Relaxed surfaces of C25BLaBa3F5 (R3)

Miller indices refer to the conventional cell with roughly a = 9.0 Å, c = 17.7 Å. A slab's termination, or an adsorbate's site, needn't be the most stable one. Unless it was free, the lattice is the bulk crystal's, which may come from another functional.

A (11-20) slab (3 B, 9 Ba, 75 C, 15 F and 3 La atoms), relaxed in r2SCAN with the first 37 atoms held:
105
Lattice="7.8405 0 0 -2.4384 11.667 0 0 0 29.2167" pbc="T T F"
C -1.026 10.013 12.339
C 2.446 6.134 12.389
C 6.767 1.181 12.745
C 3.374 5.095 12.749
C 7.674 0.113 13.091
C 0.873 7.92 13.083
C 5.191 2.97 13.424
C 1.797 6.885 13.42
Ba 2.153 1.99 13.719
F 3.942 0.019 13.773
C 6.104 1.924 13.773
F 0.538 3.928 13.773
F 6.382 6.059 13.804
La 4.62 7.524 13.773
B -0.755 9.696 13.773
C 3.629 4.791 14.124
C 0.208 8.612 14.128
C 4.542 3.723 14.445
C -2.361 11.49 14.477
C 2.044 6.59 14.806
C -1.433 10.475 14.851
C 6.368 1.634 15.149
C 2.97 5.554 15.15
C 7.289 0.604 15.5
C 0.429 8.323 15.506
F 4.119 8.628 15.718
C 4.763 3.404 15.825
C 1.38 7.311 15.862
Ba -0.317 4.793 15.984
Ba 2.323 10.697 16.104
C 5.688 2.368 16.189
C -1.121 10.183 16.204
F 1.454 2.754 16.285
C 3.228 5.246 16.521
C -0.232 9.087 16.527
C 4.113 4.18 16.828
C 7.585 0.3 16.877
C 0.45 0.755 8.199
C 1.317 6.615 8.466
C -1.583 11.269 8.451
C 2.227 5.747 8.715
C 6.966 2.825 8.814
C -0.272 8.564 8.926
Ba 4.789 7.706 8.977
C 7.434 1.534 9.059
La 2.041 2.931 9.053
B 4.72 4.12 9.296
C 0.657 7.569 9.294
C 5.88 3.222 9.675
F 3.317 9.458 9.687
C -1.451 10.62 9.682
C 2.754 5.598 10.04
C -0.673 9.446 9.959
F 3.102 1.283 10.24
C 3.829 4.706 10.349
C 7.34 0.876 10.362
C 1.144 7.401 10.676
C -2.148 11.401 10.681
C 5.759 2.652 11.014
C 2.126 6.412 11.019
F 1.265 3.247 11.17
C -0.391 9.219 11.346
Ba 2.159 10.898 11.301
C 6.612 1.559 11.382
F 5.347 7.146 11.505
Ba -0.514 5.113 11.648
C 4.069 4.372 11.726
C 0.547 8.194 11.709
C 4.971 3.302 12.042
C -1.948 11.047 12.043
F 3.504 9.307 12.961
F 3.175 0.71 17.05
C 1.632 7.018 17.227
C -1.765 10.93 17.225
C 5.89 1.972 17.56
C 2.506 5.94 17.572
C 6.842 0.969 17.9
C 0.084 8.837 17.901
F 6.479 5.97 18.132
C 0.969 7.773 18.244
Ba 4.774 7.867 18.159
B 4.254 3.735 18.255
La 1.943 2.012 18.432
F 3.095 9.803 18.453
C 5.106 2.537 18.592
C -1.463 10.665 18.597
F 0.327 3.61 18.775
C -0.524 9.625 18.931
C 2.537 5.53 18.965
C 6.99 0.602 19.286
C 3.299 4.361 19.268
C 1.135 7.392 19.621
C -2.182 11.416 19.602
C 5.129 1.913 19.921
C 1.789 6.172 19.961
C 6.062 0.95 20.302
C -0.228 9.229 20.332
C 3.429 3.558 20.404
Ba -0.66 5.285 20.507
F 4.609 8.097 20.563
C 4.028 2.486 20.678
C 0.521 8.123 20.695
C -1.791 11.025 20.909
Ba 2.963 9.87 21.01
C -0.916 10.176 21.138

A (11-20) slab (5 B, 15 Ba, 125 C, 25 F and 5 La atoms), relaxed in r2SCAN with the first 37 atoms held:
175
Lattice="7.8405 0 0 -2.4384 11.667 0 0 0 38.1939" pbc="T T F"
C 4.113 4.18 16.828
C 7.585 0.3 16.877
C 1.628 7.014 17.234
C -1.765 10.929 17.237
C 6.012 2.087 17.571
C 2.535 5.947 17.58
C 6.937 1.052 17.908
C 0.052 8.803 17.913
Ba 4.855 7.823 18.208
F 3.681 0.226 18.293
La 1.919 1.69 18.262
B 4.384 3.863 18.262
F -1.197 5.853 18.262
C 0.965 7.758 18.262
F 3.239 9.761 18.262
C 5.347 2.779 18.617
C -1.51 10.624 18.612
C -0.598 9.556 18.934
C 2.779 5.656 18.965
C 7.184 0.756 19.295
C 3.706 4.642 19.339
C 1.229 7.468 19.638
C -2.169 11.387 19.639
C 5.569 2.49 19.994
C 2.15 6.438 19.989
F 1.418 2.794 20.207
C -0.377 9.238 20.314
C 6.519 1.478 20.351
Ba 2.384 10.627 20.473
Ba -0.378 4.863 20.593
C 4.019 4.349 20.693
C 0.549 8.201 20.678
F 4.155 8.587 20.774
C 4.908 3.254 21.015
C -1.911 11.08 21.009
C -1.026 10.013 21.317
C 2.446 6.134 21.366
C 0.695 0.911 8.264
C 1.493 6.752 8.447
C -1.404 11.381 8.482
C 2.431 5.908 8.721
C 7.088 2.893 8.833
C -0.174 8.621 8.946
La 2.028 3.173 8.951
C -0.264 1.614 9.095
Ba 4.818 7.943 9.058
B 4.841 4.207 9.305
C 0.792 7.65 9.312
C 5.996 3.301 9.688
C -1.356 10.687 9.697
C -0.589 9.492 9.977
C 2.918 5.737 10.06
C 7.438 0.938 10.385
C 3.956 4.805 10.36
F 2.935 1.59 10.575
C 1.257 7.472 10.697
C -2.063 11.459 10.707
C 5.872 2.734 11.026
F 1.15 3.66 11.002
C 2.254 6.508 11.048
F 3.763 9.182 11.165
C 6.701 1.622 11.401
F 5.512 7.201 11.383
C -0.318 9.255 11.364
Ba 2.041 11.099 11.627
C 4.175 4.447 11.735
C 0.631 8.246 11.732
Ba -0.606 5.372 11.793
C 5.066 3.368 12.051
C -1.892 11.085 12.064
C 2.576 6.233 12.428
C -0.973 10.032 12.366
C 6.842 1.231 12.77
C 3.481 5.17 12.764
Ba 2.06 2.291 13.012
C 7.732 0.156 13.11
C 0.933 7.953 13.112
C 5.249 3.007 13.429
C 1.875 6.939 13.448
La 4.677 8.24 13.355
F 3.092 9.924 13.697
C 6.151 1.959 13.789
F 0.427 4.105 13.752
B -0.659 9.763 13.796
F 3.637 0.432 13.851
C 3.666 4.812 14.131
F 6.125 6.425 14.052
C 0.277 8.657 14.149
C 4.545 3.725 14.45
C -2.29 11.544 14.495
C 2.094 6.616 14.824
C -1.381 10.515 14.863
C 6.389 1.65 15.16
C 2.985 5.559 15.157
C 7.325 0.632 15.502
C 0.479 8.356 15.516
F 4.335 8.435 15.712
C 4.754 3.396 15.826
Ba -0.484 4.941 15.941
C 1.41 7.331 15.866
Ba 2.338 10.71 16.002
C 5.694 2.369 16.195
C -1.101 10.192 16.213
C 3.218 5.235 16.52
C -0.206 9.108 16.535
F 1.203 3.017 16.607
C 6.748 1.162 21.723
C 3.377 5.1 21.723
C 7.644 0.09 22.061
C 0.836 7.886 22.057
C 5.167 2.95 22.399
C 1.771 6.867 22.394
C 6.058 1.883 22.742
La 4.635 7.566 22.749
B -0.823 9.636 22.74
F 0.515 3.866 22.843
F 6.335 6.044 22.757
F 1.473 11.58 22.782
C 3.625 4.787 23.096
C 0.121 8.541 23.093
Ba 2.113 1.875 23.277
C 4.521 3.707 23.417
C 5.363 11.39 23.438
C 1.991 6.542 23.776
C -1.59 10.343 23.807
C 6.249 1.535 24.117
C 2.933 5.526 24.126
C 7.126 0.464 24.462
C 0.311 8.216 24.463
F 3.862 8.667 24.58
C 4.677 3.335 24.795
C 1.277 7.234 24.812
C 5.521 2.224 25.142
Ba -0.462 4.712 25.088
C -1.343 9.993 25.157
Ba 2.081 10.644 25.216
C 3.122 5.16 25.494
C -0.414 8.946 25.482
F 1.088 2.809 25.571
F 2.767 0.764 25.722
C 7.352 0.098 25.832
C 3.987 4.069 25.798
C 1.494 6.909 26.185
C -2.007 10.723 26.184
C 5.651 1.769 26.509
C 2.352 5.815 26.533
C 6.588 0.752 26.853
C -0.097 8.694 26.86
Ba 4.628 7.679 27.046
B 4.019 3.537 27.203
F 6.347 5.79 27.225
C 0.811 7.648 27.2
F 2.94 9.561 27.434
C 4.837 2.31 27.532
La 1.676 1.784 27.593
C -1.701 10.47 27.554
C 2.351 5.385 27.922
C -0.718 9.472 27.891
C 6.693 0.35 28.233
C 3.061 4.174 28.213
F 0.127 3.278 28.286
C 1.002 7.288 28.578
C 5.39 11.2 28.561
C 4.823 1.657 28.848
C 1.651 6.068 28.928
C 5.73 0.664 29.226
C 3.201 3.368 29.34
C -0.381 9.117 29.292
F 4.628 7.765 29.47
C 3.728 2.253 29.606
Ba -0.811 5.317 29.644
C 0.413 8.042 29.653
C -2.021 10.846 29.866
Ba 2.901 9.541 30.004
C -1.092 10.051 30.089
